Relaxed structures: C2/c NdNbO4(110) on Fd-3m Si(111)

2 cells of NdNbO4(110) on 5 of Si(111), with [1-10] along [1-21]; the film is strained by +1.0% and −2.2% in the plane and +0.8% along its normal. The learned potential PET-MAD placed the film on the substrate, for up to three pairs of terminations. DFT then relaxed up to 6 Å on each side of the interface, with the rest of the substrate held and the rest of the film rigid, and the same atoms of each slab alone.

The interface (5 H, 16 Nb, 16 Nd, 64 O and 80 Si atoms), relaxed in r2SCAN+rVV10:
181
Lattice="0 6.6516 0 -9.6007 -3.3258 0 0 0 60.48" pbc="T T F"
H -9.589 -3.32 7.418
H -7.669 0.006 7.418
H -3.829 0.006 7.418
H -5.749 3.332 7.418
H -1.909 3.332 7.418
Si -9.592 -3.322 8.912
Si -7.672 0.004 8.912
Si -3.832 0.004 8.912
Si -5.752 3.33 8.912
Si -1.911 3.33 8.912
Si -7.673 -2.215 9.668
Si -9.593 1.111 9.668
Si -5.753 1.111 9.668
Si -1.913 1.111 9.668
Si -3.833 4.437 9.668
Si -7.671 -2.214 12.017
Si -9.591 1.112 12.017
Si -5.751 1.112 12.017
Si -1.911 1.112 12.017
Si -3.831 4.438 12.017
Si -9.591 -1.106 12.796
Si -5.751 -1.106 12.796
Si -7.671 2.22 12.796
Si -3.831 2.22 12.796
Si -1.911 5.546 12.796
Si -5.76 -1.109 15.143
Si -7.681 2.217 15.143
Si -3.84 2.217 15.143
Si 0 2.217 15.143
Si -1.92 5.543 15.143
Si -7.681 0 15.927
Si -3.84 0 15.927
Si 0 0 15.927
Si -5.76 3.326 15.927
Si -1.92 3.326 15.927
Si -7.681 0 18.279
Si -3.84 0 18.279
Si 0 0 18.279
Si -5.76 3.326 18.279
Si -1.92 3.326 18.279
Si -7.681 -2.217 19.062
Si -5.76 1.109 19.062
Si -1.92 1.109 19.062
Si -3.84 4.434 19.062
Si 0 4.434 19.062
Si -7.681 -2.217 21.414
Si -5.76 1.109 21.414
Si -1.92 1.109 21.414
Si -3.84 4.434 21.414
Si 0 4.434 21.414
Si -5.76 -1.109 22.198
Si -7.681 2.217 22.198
Si -3.84 2.217 22.198
Si 0 2.217 22.198
Si -1.92 5.543 22.198
Si -5.76 -1.109 24.55
Si -7.681 2.217 24.55
Si -3.84 2.217 24.55
Si 0 2.217 24.55
Si -1.92 5.543 24.55
Si -7.681 0 25.334
Si -3.84 0 25.334
Si 0 0 25.334
Si -5.76 3.326 25.334
Si -1.92 3.326 25.334
Si -7.654 0.015 27.689
Si -3.824 0.04 27.701
Si -9.582 3.321 27.682
Si -5.733 3.343 27.687
Si -1.873 3.34 27.698
Si -7.657 -2.208 28.437
Si -3.8 4.469 28.431
Si -9.556 1.125 28.505
Si -5.755 1.136 28.498
Si -1.88 1.111 28.477
Si -7.774 -2.209 30.8
Si -1.879 1.202 30.841
Si -3.82 4.352 30.809
Si -9.532 1.048 30.891
Si -5.748 1.187 30.872
Si -5.75 -1.1 31.197
Si -1.888 5.569 31.187
Si -3.824 2.191 31.692
Si -9.593 -1.108 31.835
Si -7.677 2.259 31.757
O -7.651 2.424 33.41
O -5.118 -0.562 33.962
O -0.707 4.601 34.041
Nd -7.241 -1.665 34.073
Nd -2.51 3.035 34.288
O -2.307 0.748 34.817
O -9.062 -2.835 35.037
Nb -8.901 1.748 35.008
O -4.64 2.137 35.027
Nb -3.937 -0.106 35.292
O -7.892 0.159 35.316
O -3.246 4.821 35.64
O -6.242 4.39 36.078
O -1.224 2.755 36.213
Nb -0.667 1.003 36.485
Nb -5.422 2.78 36.586
O -0.003 5.372 36.775
O -4.774 0.313 36.958
O -6.884 1.902 37.358
O -2.022 0.199 37.51
O -8.889 -1.972 37.687
Nd -6.945 -0.497 37.681
Nd -2.063 4.455 37.744
O -4.028 3.025 37.76
Nd -8.367 2.769 39.026
O -6.329 4.233 39.029
Nd -3.561 1.072 39.062
O -1.56 2.567 39.109
O -8.306 0.33 39.493
O -3.506 5.319 39.493
O -5.678 0.116 39.808
O -0.878 5.104 39.808
Nb -0.196 2.805 40.32
Nb -4.997 4.468 40.32
O -9.259 -2.263 40.606
O -4.459 2.726 40.606
O -2.384 0.709 41.09
O -7.185 2.372 41.09
Nb -6.635 0.633 41.376
Nb -1.835 5.622 41.376
O -5.955 -1.666 41.888
O -1.155 3.323 41.888
O -8.127 -0.22 42.2
O -3.327 4.769 42.2
Nd -8.088 -2.646 42.67
O -5.353 0.92 42.664
Nd -3.287 2.342 42.67
O -0.553 5.909 42.664
Nd -4.76 -0.997 43.967
O -2.688 0.423 43.971
Nd -9.56 0.666 43.967
O -7.489 2.086 43.971
O -9.52 -1.762 44.436
O -4.72 3.226 44.436
O -6.892 -1.977 44.75
O -2.092 3.012 44.75
Nb -1.41 0.712 45.263
Nb -6.21 2.375 45.263
O -5.673 0.633 45.549
O -0.873 5.621 45.549
O -8.399 0.279 46.032
O -3.598 5.267 46.032
Nb -7.849 -1.46 46.318
Nb -3.048 3.529 46.318
O -2.369 1.23 46.83
O -7.169 2.893 46.83
O -9.341 -2.313 47.143
O -4.541 2.676 47.143
O -6.567 -1.173 47.606
Nd -4.501 0.25 47.612
Nd -9.301 1.912 47.612
O -1.767 3.816 47.606
Nd -1.172 1.888 48.987
Nd -5.972 3.55 48.987
O -8.76 0.048 49.055
O -3.959 5.036 49.055
O -5.954 1.125 49.395
O -1.153 6.113 49.395
O -3.271 0.931 49.942
O -8.071 2.594 49.942
Nb -7.452 0.402 50.327
Nb -2.651 5.391 50.327
O -6.851 -1.385 50.56
O -2.05 3.603 50.56
O -0.249 1.45 51.196
O -5.049 3.113 51.196
Nb -4.288 1.383 51.531
Nb -9.089 3.046 51.531
O -3.76 -0.815 51.818
O -8.56 0.848 51.818
O -5.896 0.577 52.154
O -1.095 5.566 52.154
Nd -5.817 -1.784 52.49
Nd -1.017 3.205 52.49
O -3.123 1.949 52.818
O -7.923 3.612 52.818

The strained slab of C2/c NdNbO4(110) alone (16 Nb, 16 Nd and 64 O atoms), relaxed in r2SCAN+rVV10:
96
Lattice="0 6.6516 0 -9.6007 -3.3258 0 0 0 33.6" pbc="T T F"
O -4.911 -0.561 7.423
O -0.111 4.427 7.423
Nd -6.965 -1.825 7.816
Nd -2.165 3.164 7.816
O -2.111 0.824 8.1
O -6.911 2.487 8.101
O -9.065 -2.793 8.395
O -4.265 2.196 8.395
Nb -3.73 0.004 8.704
Nb -8.53 1.667 8.704
O -7.773 -0.063 9.031
O -2.973 4.926 9.031
O -1.131 2.782 9.717
O -5.931 4.445 9.717
Nb -0.552 0.976 9.899
Nb -5.352 2.639 9.899
O -4.741 0.449 10.299
O -9.541 2.112 10.299
O -2.054 0.243 10.818
O -6.855 1.906 10.818
O -8.814 -1.981 11.138
O -4.014 3.008 11.138
Nd -6.832 -0.502 11.225
Nd -2.031 4.486 11.225
Nd -3.49 1.125 12.512
Nd -8.29 2.787 12.512
O -1.505 2.591 12.588
O -6.305 4.254 12.588
O -8.247 0.362 12.98
O -3.446 5.35 12.98
O -5.619 0.147 13.295
O -0.819 5.136 13.295
Nb -0.137 2.836 13.807
Nb -4.937 4.499 13.807
O -9.2 -2.232 14.093
O -4.4 2.757 14.093
O -2.325 0.74 14.576
O -7.125 2.403 14.576
Nb -6.575 0.664 14.863
Nb -1.775 5.653 14.863
O -5.896 -1.635 15.374
O -1.095 3.354 15.374
O -8.068 -0.188 15.687
O -3.267 4.8 15.687
Nd -8.028 -2.615 16.157
O -5.294 0.951 16.151
Nd -3.228 2.374 16.157
O -0.493 5.94 16.151
Nd -4.7 -0.966 17.454
O -2.629 0.454 17.457
Nd -9.501 0.697 17.454
O -7.429 2.117 17.457
O -9.461 -1.731 17.922
O -4.66 3.258 17.922
O -6.833 -1.946 18.237
O -2.033 3.043 18.237
Nb -1.351 0.743 18.749
Nb -6.151 2.406 18.749
O -5.614 0.664 19.035
O -0.813 5.653 19.035
O -8.339 0.31 19.519
O -3.539 5.299 19.519
Nb -7.789 -1.429 19.805
Nb -2.989 3.56 19.805
O -2.309 1.261 20.317
O -7.109 2.924 20.317
O -9.282 -2.281 20.629
O -4.481 2.707 20.629
O -6.508 -1.142 21.093
Nd -4.442 0.281 21.099
Nd -9.242 1.944 21.099
O -1.707 3.847 21.093
O -8.7 0.079 22.542
Nd -1.112 1.919 22.474
Nd -5.913 3.582 22.474
O -3.9 5.068 22.542
O -5.894 1.156 22.881
O -1.094 6.144 22.881
O -3.212 0.963 23.428
O -8.012 2.625 23.428
Nb -7.392 0.433 23.813
Nb -2.592 5.422 23.813
O -6.791 -1.354 24.047
O -1.991 3.635 24.047
O -0.19 1.481 24.682
O -4.99 3.144 24.682
Nb -4.229 1.415 25.017
Nb -9.029 3.077 25.017
O -3.7 -0.784 25.305
O -8.501 0.879 25.305
O -5.836 0.608 25.641
O -1.036 5.597 25.641
Nd -5.758 -1.752 25.977
Nd -0.957 3.236 25.977
O -3.063 1.98 26.305
O -7.864 3.643 26.305
